Relaxed structures from a DFT study of SiMe3Cl adsorbed on bare CoSi2(111), ending in a Si-Co-Si trilayer

They can include metastable forms and reference structures, such as a clean host or a free molecule. Learned potentials proposed many of the starting structures, and made any amorphous part.

A slab (C3ClCo27H9Si55), relaxed in r2SCAN+rVV10 with the first 27 atoms held:
95
Lattice="11.2586 0 0 -5.6293 9.7502 0 0 0 29" pbc="T T F"
Si 0 0 5
Si 3.753 0 5
Si 7.506 0 5
Si -1.876 3.25 5
Si 1.876 3.25 5
Si 5.629 3.25 5
Si -3.753 6.5 5
Si 0 6.5 5
Si 3.753 6.5 5
Co 0 2.167 5.766
Co 3.753 2.167 5.766
Co 7.506 2.167 5.766
Co -1.876 5.417 5.766
Co 1.876 5.417 5.766
Co 5.629 5.417 5.766
Co -3.753 8.667 5.766
Co 0 8.667 5.766
Co 3.753 8.667 5.766
Si 1.876 1.083 6.532
Si 5.629 1.083 6.532
Si 9.382 1.083 6.532
Si 0 4.333 6.532
Si 3.753 4.333 6.532
Si 7.506 4.333 6.532
Si -1.876 7.583 6.532
Si 1.876 7.583 6.532
Si 5.629 7.583 6.532
Si 0.002 2.161 8.039
Si 3.757 2.166 8.042
Si 7.515 2.165 8.04
Si -1.872 5.408 8.043
Si 1.884 5.411 8.042
Si 5.635 5.413 8.041
Si -3.752 8.665 8.043
Si 0.008 8.665 8.046
Si 3.762 8.666 8.04
Co 1.877 1.082 8.842
Co 5.638 1.085 8.842
Co 9.389 1.081 8.845
Co 0.005 4.325 8.842
Co 3.759 4.33 8.847
Co 7.511 4.329 8.845
Co -1.873 7.579 8.841
Co 1.887 7.581 8.842
Co 5.634 7.58 8.845
Si 3.757 -0.001 9.615
Si -1.872 3.246 9.641
Si 1.883 3.247 9.639
Si 5.635 3.249 9.641
Si -3.751 6.495 9.634
Si 0.007 6.495 9.614
Si 3.761 6.496 9.641
Si -5.625 9.746 9.641
Si 1.883 9.748 9.634
Si 1.883 1.08 11.137
Si 5.644 1.083 11.137
Si 9.393 1.077 11.14
Si 0.012 4.32 11.137
Si 3.766 4.327 11.142
Si 7.517 4.326 11.14
Si -1.868 7.575 11.141
Si 1.895 7.577 11.137
Si 5.64 7.577 11.14
Co -1.866 3.244 11.939
Co 1.886 3.244 11.936
Co 5.641 3.245 11.94
Co -3.742 6.495 11.93
Co 0.013 6.491 11.9
Co 3.764 6.495 11.939
Co -5.619 9.745 11.939
Co -1.868 9.748 11.902
Co 1.886 9.744 11.931
Si 0.007 2.163 12.598
Si 3.76 2.161 12.585
Si 7.514 2.163 12.596
Si -1.867 5.415 12.583
Si 1.883 5.413 12.584
Si 5.638 5.414 12.596
Si -3.743 8.664 12.584
Si 0.001 8.659 12.551
Si 3.76 8.664 12.595
H 5.779 0.767 15.061
H 1.714 7.822 15.052
Cl -1.57 7.713 15.77
C 5.671 0.683 16.145
C 1.592 7.766 16.136
H 4.738 1.175 16.428
H 1.559 6.712 16.417
H 6.499 1.231 16.604
H 2.479 8.214 16.594
Si 0.056 8.656 16.687
C -0.2 8.501 18.522
H -0.243 7.454 18.826
H -1.131 8.981 18.831
H 0.622 8.977 19.063

A slab (C3ClCo27H9Si55), relaxed in r2SCAN+rVV10 with the first 27 atoms held:
95
Lattice="11.2586 0 0 -5.6293 9.7502 0 0 0 29" pbc="T T F"
Si 0 0 5
Si 3.753 0 5
Si 7.506 0 5
Si -1.876 3.25 5
Si 1.876 3.25 5
Si 5.629 3.25 5
Si -3.753 6.5 5
Si 0 6.5 5
Si 3.753 6.5 5
Co 0 2.167 5.766
Co 3.753 2.167 5.766
Co 7.506 2.167 5.766
Co -1.876 5.417 5.766
Co 1.876 5.417 5.766
Co 5.629 5.417 5.766
Co -3.753 8.667 5.766
Co 0 8.667 5.766
Co 3.753 8.667 5.766
Si 1.876 1.083 6.532
Si 5.629 1.083 6.532
Si 9.382 1.083 6.532
Si 0 4.333 6.532
Si 3.753 4.333 6.532
Si 7.506 4.333 6.532
Si -1.876 7.583 6.532
Si 1.876 7.583 6.532
Si 5.629 7.583 6.532
Si 0.008 2.159 8.04
Si 3.756 2.162 8.039
Si 7.511 2.163 8.041
Si -1.873 5.412 8.043
Si 1.883 5.409 8.045
Si 5.635 5.413 8.041
Si -3.75 8.668 8.04
Si 0.003 8.667 8.045
Si 3.763 8.666 8.043
Co 1.882 1.081 8.847
Co 5.633 1.083 8.844
Co 9.39 1.081 8.843
Co 0.005 4.324 8.842
Co 3.759 4.327 8.844
Co 7.51 4.329 8.845
Co -1.876 7.583 8.841
Co 1.883 7.581 8.841
Co 5.636 7.582 8.843
Si 7.511 0 9.626
Si -1.873 3.245 9.636
Si 1.883 3.245 9.641
Si 5.634 3.247 9.641
Si -3.75 6.497 9.636
Si 0.003 6.496 9.61
Si 3.76 6.496 9.627
Si -5.623 9.748 9.642
Si -1.872 9.749 9.64
Si 1.889 1.078 11.142
Si 5.638 1.08 11.139
Si 9.397 1.078 11.138
Si 0.011 4.32 11.137
Si 3.765 4.324 11.139
Si 7.514 4.325 11.139
Si -1.871 7.581 11.136
Si 1.89 7.578 11.141
Si 5.643 7.58 11.138
Co -1.867 3.242 11.933
Co 1.886 3.245 11.94
Co 5.638 3.244 11.939
Co -3.745 6.496 11.932
Co 0.007 6.493 11.895
Co 3.765 6.495 11.918
Co -5.618 9.746 11.939
Co -1.866 9.744 11.939
Co 1.887 9.746 11.918
Si 0.006 2.163 12.599
Si 3.76 2.163 12.599
Si 7.512 2.162 12.589
Si -1.872 5.412 12.567
Si 1.884 5.418 12.573
Si 5.635 5.413 12.589
Si -3.746 8.663 12.598
Si 0.012 8.661 12.573
Si 3.758 8.662 12.586
H -0.096 4.639 15.015
H -1.663 7.344 15.007
Cl 1.617 7.44 15.744
C -0.002 4.72 16.1
C -1.548 7.391 16.093
H 0.926 4.224 16.394
H -1.516 8.444 16.38
H -0.837 4.173 16.548
H -2.439 6.942 16.541
Si -0.017 6.496 16.647
C 0.23 6.645 18.483
H 1.158 6.163 18.795
H 0.272 7.691 18.791
H -0.595 6.168 19.018

A slab (C3ClCo27H9Si55), relaxed in r2SCAN+rVV10 with the first 27 atoms held:
95
Lattice="11.2586 0 0 -5.6293 9.7502 0 0 0 29" pbc="T T F"
Si 0 0 5
Si 3.753 0 5
Si 7.506 0 5
Si -1.876 3.25 5
Si 1.876 3.25 5
Si 5.629 3.25 5
Si -3.753 6.5 5
Si 0 6.5 5
Si 3.753 6.5 5
Co 0 2.167 5.766
Co 3.753 2.167 5.766
Co 7.506 2.167 5.766
Co -1.876 5.417 5.766
Co 1.876 5.417 5.766
Co 5.629 5.417 5.766
Co -3.753 8.667 5.766
Co 0 8.667 5.766
Co 3.753 8.667 5.766
Si 1.876 1.083 6.532
Si 5.629 1.083 6.532
Si 9.382 1.083 6.532
Si 0 4.333 6.532
Si 3.753 4.333 6.532
Si 7.506 4.333 6.532
Si -1.876 7.583 6.532
Si 1.876 7.583 6.532
Si 5.629 7.583 6.532
Si 0.003 2.168 8.04
Si 3.756 2.167 8.045
Si 7.516 2.166 8.043
Si -1.869 5.409 8.04
Si 1.88 5.412 8.039
Si 5.635 5.414 8.041
Si -3.749 8.662 8.043
Si 0.007 8.659 8.045
Si 3.759 8.664 8.041
Co 1.877 1.083 8.841
Co 5.636 1.081 8.841
Co 9.389 1.082 8.843
Co 0.006 4.331 8.847
Co 3.756 4.333 8.844
Co 7.514 4.331 8.843
Co -1.871 7.574 8.842
Co 1.883 7.577 8.844
Co 5.633 7.579 8.845
Si -1.87 3.248 9.642
Si 1.881 3.249 9.641
Si 5.635 3.25 9.627
Si -3.749 6.496 9.637
Si 0.007 6.496 9.641
Si 3.758 6.497 9.641
Si -5.626 9.747 9.636
Si -1.873 9.746 9.61
Si 1.884 9.746 9.626
Si 1.882 1.081 11.136
Si 5.643 1.078 11.142
Si 9.396 1.08 11.138
Si 0.012 4.328 11.142
Si 3.762 4.33 11.139
Si 7.52 4.328 11.138
Si -1.865 7.57 11.137
Si 1.889 7.574 11.139
Si 5.638 7.576 11.139
Co -1.865 3.246 11.939
Co 1.887 3.244 11.939
Co 5.641 3.246 11.918
Co -3.743 6.492 11.933
Co 0.01 6.496 11.94
Co 3.762 6.494 11.94
Co -5.621 9.746 11.933
Co -1.869 9.743 11.895
Co 1.889 9.745 11.917
Si 0.007 2.163 12.599
Si 3.765 2.161 12.573
Si 7.512 2.162 12.586
Si -1.87 5.413 12.599
Si 1.884 5.413 12.599
Si 5.636 5.412 12.59
Si -3.748 8.662 12.567
Si 0.007 8.669 12.572
Si 3.759 8.664 12.589
H 2.121 0.837 15.014
H -1.971 7.869 15.012
Cl 5.405 0.899 15.743
C 2.24 0.883 16.099
C -1.871 7.946 16.097
H 2.286 1.936 16.386
H -0.947 7.441 16.385
H -2.709 7.406 16.547
H 1.346 0.445 16.551
Si -1.866 9.721 16.648
C 4.016 0.112 18.484
H 4.071 1.157 18.794
H -0.69 9.369 18.793
H -2.443 9.394 19.02

A slab (C3ClCo27H9Si55), relaxed in r2SCAN+rVV10 with the first 27 atoms held:
95
Lattice="11.2586 0 0 -5.6293 9.7502 0 0 0 29" pbc="T T F"
Si 0 0 5
Si 3.753 0 5
Si 7.506 0 5
Si -1.876 3.25 5
Si 1.876 3.25 5
Si 5.629 3.25 5
Si -3.753 6.5 5
Si 0 6.5 5
Si 3.753 6.5 5
Co 0 2.167 5.766
Co 3.753 2.167 5.766
Co 7.506 2.167 5.766
Co -1.876 5.417 5.766
Co 1.876 5.417 5.766
Co 5.629 5.417 5.766
Co -3.753 8.667 5.766
Co 0 8.667 5.766
Co 3.753 8.667 5.766
Si 1.876 1.083 6.532
Si 5.629 1.083 6.532
Si 9.382 1.083 6.532
Si 0 4.333 6.532
Si 3.753 4.333 6.532
Si 7.506 4.333 6.532
Si -1.876 7.583 6.532
Si 1.876 7.583 6.532
Si 5.629 7.583 6.532
Si 0.008 2.162 8.039
Si 3.754 2.165 8.04
Si 7.513 2.166 8.042
Si -1.872 5.411 8.042
Si 1.883 5.407 8.043
Si 5.635 5.413 8.041
Si -3.751 8.666 8.04
Si 0.003 8.665 8.046
Si 3.764 8.665 8.043
Co 1.88 1.081 8.845
Co 5.632 1.085 8.841
Co 9.392 1.083 8.842
Co 0.006 4.325 8.842
Co 3.759 4.329 8.845
Co 7.511 4.33 8.847
Co -1.877 7.58 8.842
Co 1.884 7.579 8.841
Co 5.636 7.58 8.845
Si 7.512 -0.001 9.614
Si -1.872 3.247 9.639
Si 1.883 3.246 9.642
Si 5.634 3.249 9.641
Si -3.75 6.496 9.642
Si 0.003 6.495 9.614
Si 3.761 6.495 9.634
Si -5.623 9.746 9.642
Si -1.873 9.748 9.633
Si 1.887 1.077 11.14
Si 5.637 1.083 11.137
Si 9.399 1.081 11.137
Si 0.011 4.32 11.137
Si 3.764 4.325 11.14
Si 7.515 4.328 11.142
Si -1.873 7.576 11.137
Si 1.891 7.575 11.141
Si 5.642 7.577 11.14
Co -1.866 3.244 11.937
Co 1.886 3.244 11.94
Co 5.637 3.245 11.94
Co -3.744 6.495 11.941
Co 0.007 6.491 11.901
Co 3.762 6.494 11.93
Co -5.62 9.745 11.939
Co -1.866 9.744 11.929
Co 1.888 9.748 11.9
Si 0.013 8.659 12.548
Si 0.006 2.163 12.599
Si 3.759 2.162 12.595
Si 7.512 2.162 12.584
Si -1.869 5.413 12.585
Si 1.881 5.415 12.583
Si 5.635 5.413 12.596
Si -3.746 8.664 12.596
Si 3.756 8.664 12.583
H 5.546 0.781 15.036
H -1.646 7.825 15.042
Cl 1.64 7.733 15.764
C 5.651 0.701 16.12
C -1.522 7.776 16.126
H 6.583 1.194 16.404
H -1.482 6.723 16.413
H 4.823 1.251 16.576
H -2.412 8.22 16.582
Si 0.009 8.677 16.673
C 0.261 8.536 18.51
H 0.307 7.491 18.822
H 1.189 9.022 18.817
H -0.564 9.013 19.044

A slab (C3ClCo27H9Si55), relaxed in rev-vdW-DF2 with the first 27 atoms held:
95
Lattice="11.3464 0 0 -5.6732 9.8263 0 0 0 29.2262" pbc="T T F"
Si 0 0 5.039
Si 3.782 0 5.039
Si 7.564 0 5.039
Si -1.891 3.275 5.039
Si 1.891 3.275 5.039
Si 5.673 3.275 5.039
Si -3.782 6.551 5.039
Si 0 6.551 5.039
Si 3.782 6.551 5.039
Co 0 2.184 5.811
Co 3.782 2.184 5.811
Co 7.565 2.184 5.811
Co -1.891 5.459 5.811
Co 1.891 5.459 5.811
Co 5.673 5.459 5.811
Co -3.782 8.735 5.811
Co 0 8.735 5.811
Co 3.782 8.735 5.811
Si 1.891 1.091 6.583
Si 5.673 1.091 6.583
Si 9.455 1.091 6.583
Si 0 4.367 6.583
Si 3.782 4.367 6.583
Si 7.564 4.367 6.583
Si -1.891 7.642 6.583
Si 1.891 7.642 6.583
Si 5.673 7.642 6.583
Si 0.007 2.176 8.102
Si 3.786 2.179 8.101
Si 7.569 2.18 8.102
Si -1.888 5.455 8.104
Si 1.897 5.452 8.106
Si 5.679 5.456 8.103
Si -3.779 8.735 8.101
Si 0.002 8.734 8.105
Si 3.79 8.733 8.103
Co 1.897 1.089 8.92
Co 5.677 1.09 8.917
Co 9.462 1.088 8.916
Co 0.004 4.358 8.914
Co 3.788 4.361 8.916
Co 7.568 4.363 8.918
Co -1.891 7.642 8.914
Co 1.897 7.641 8.913
Co 5.681 7.641 8.915
Si -1.887 3.27 9.726
Si 1.897 3.271 9.73
Si 5.678 3.271 9.731
Si -3.778 6.547 9.727
Si 0.003 6.547 9.705
Si 3.789 6.547 9.715
Si -5.667 9.824 9.731
Si -1.886 9.824 9.732
Si 1.896 9.825 9.72
Si 1.904 1.086 11.236
Si 5.682 1.087 11.233
Si 9.468 1.085 11.232
Si 0.01 4.354 11.229
Si 3.795 4.357 11.232
Si 7.573 4.359 11.234
Si -1.885 7.64 11.23
Si 1.902 7.637 11.232
Si 5.687 7.639 11.231
Co -1.882 3.266 12.04
Co 1.9 3.272 12.045
Co 5.682 3.269 12.046
Co -3.775 6.547 12.04
Co 0.006 6.543 12.008
Co 3.795 6.546 12.022
Co -5.662 9.821 12.045
Co -1.881 9.82 12.049
Co 1.901 9.821 12.031
Si 0.006 2.179 12.734
Si 3.788 2.181 12.738
Si 7.57 2.178 12.731
Si -1.887 5.453 12.709
Si 1.899 5.463 12.713
Si 5.678 5.456 12.728
Si -3.776 8.73 12.738
Si 0.012 8.727 12.72
Si 3.787 8.729 12.726
H -0.053 4.526 15.117
H -1.548 7.272 15.22
Cl 1.773 7.287 15.858
C 0.098 4.578 16.207
C -1.399 7.292 16.311
H 1.038 4.057 16.444
H -1.336 8.345 16.625
H -0.73 4.032 16.686
Si 0.138 6.349 16.799
H -2.29 6.845 16.781
C 0.454 6.452 18.639
H 1.393 5.946 18.907
H 0.524 7.498 18.97
H -0.365 5.971 19.195

A slab (C3ClCo27H9Si55), relaxed in vdW-DF2 with the first 27 atoms held:
95
Lattice="11.6053 0 0 -5.8027 10.0505 0 0 0 29.8932" pbc="T T F"
Si 0 0 5.154
Si 3.869 0 5.154
Si 7.737 0 5.154
Si -1.934 3.35 5.154
Si 1.934 3.35 5.154
Si 5.802 3.35 5.154
Si -3.869 6.7 5.154
Si 0 6.7 5.154
Si 3.869 6.7 5.154
Co 0 2.234 5.944
Co 3.869 2.234 5.944
Co 7.737 2.234 5.944
Co -1.934 5.584 5.944
Co 1.934 5.584 5.944
Co 5.802 5.584 5.944
Co -3.869 8.934 5.944
Co 0 8.934 5.944
Co 3.869 8.934 5.944
Si 1.934 1.116 6.733
Si 5.802 1.116 6.733
Si 9.671 1.116 6.733
Si 0 4.466 6.733
Si 3.869 4.466 6.733
Si 7.737 4.466 6.733
Si -1.934 7.817 6.733
Si 1.934 7.817 6.733
Si 5.802 7.817 6.733
Si 0.007 2.226 8.28
Si 3.873 2.229 8.28
Si 7.743 2.229 8.281
Si -1.929 5.58 8.283
Si 1.94 5.578 8.284
Si 5.808 5.581 8.281
Si -3.865 8.934 8.279
Si 0.004 8.932 8.283
Si 3.877 8.932 8.281
Co 1.94 1.114 9.128
Co 5.806 1.115 9.126
Co 9.678 1.113 9.124
Co 0.005 4.458 9.122
Co 3.874 4.461 9.126
Co 7.741 4.463 9.127
Co -1.933 7.816 9.122
Co 1.941 7.815 9.122
Co 5.809 7.816 9.124
Si 0.004 6.697 9.948
Si -1.93 3.345 9.969
Si 1.94 3.346 9.972
Si 5.807 3.347 9.973
Si -3.865 6.697 9.968
Si 3.875 6.697 9.962
Si -5.797 10.048 9.973
Si -1.929 10.048 9.972
Si 1.94 10.049 9.962
Si 1.947 1.11 11.504
Si 5.813 1.111 11.501
Si 9.686 1.109 11.5
Si 0.012 4.455 11.498
Si 3.881 4.458 11.501
Si 7.747 4.459 11.503
Si -1.927 7.813 11.497
Si 1.947 7.811 11.502
Si 5.816 7.813 11.5
Co -1.924 3.341 12.325
Co 1.944 3.344 12.331
Co 5.812 3.344 12.331
Co -3.861 6.697 12.325
Co 0.008 6.692 12.296
Co 3.881 6.695 12.315
Co -5.791 10.045 12.331
Co -1.924 10.044 12.331
Co 1.946 10.046 12.316
Si -1.932 5.578 13.035
Si 1.942 5.586 13.042
Si 0.012 8.929 13.043
Si 0.004 2.231 13.062
Si 3.875 2.231 13.062
Si 7.741 2.23 13.056
Si 5.807 5.58 13.056
Si -3.863 8.93 13.062
Si 3.871 8.929 13.056
H -0.075 4.801 15.62
H -1.655 7.54 15.631
Cl 1.673 7.635 16.408
C 0.015 4.869 16.706
C -1.551 7.573 16.718
H 0.94 4.368 17.001
H -1.525 8.622 17.023
H -0.824 4.319 17.145
H -2.444 7.113 17.153
Si -0.005 6.66 17.287
C 0.214 6.779 19.154
H 1.136 6.29 19.474
H 0.251 7.82 19.481
H -0.623 6.293 19.665
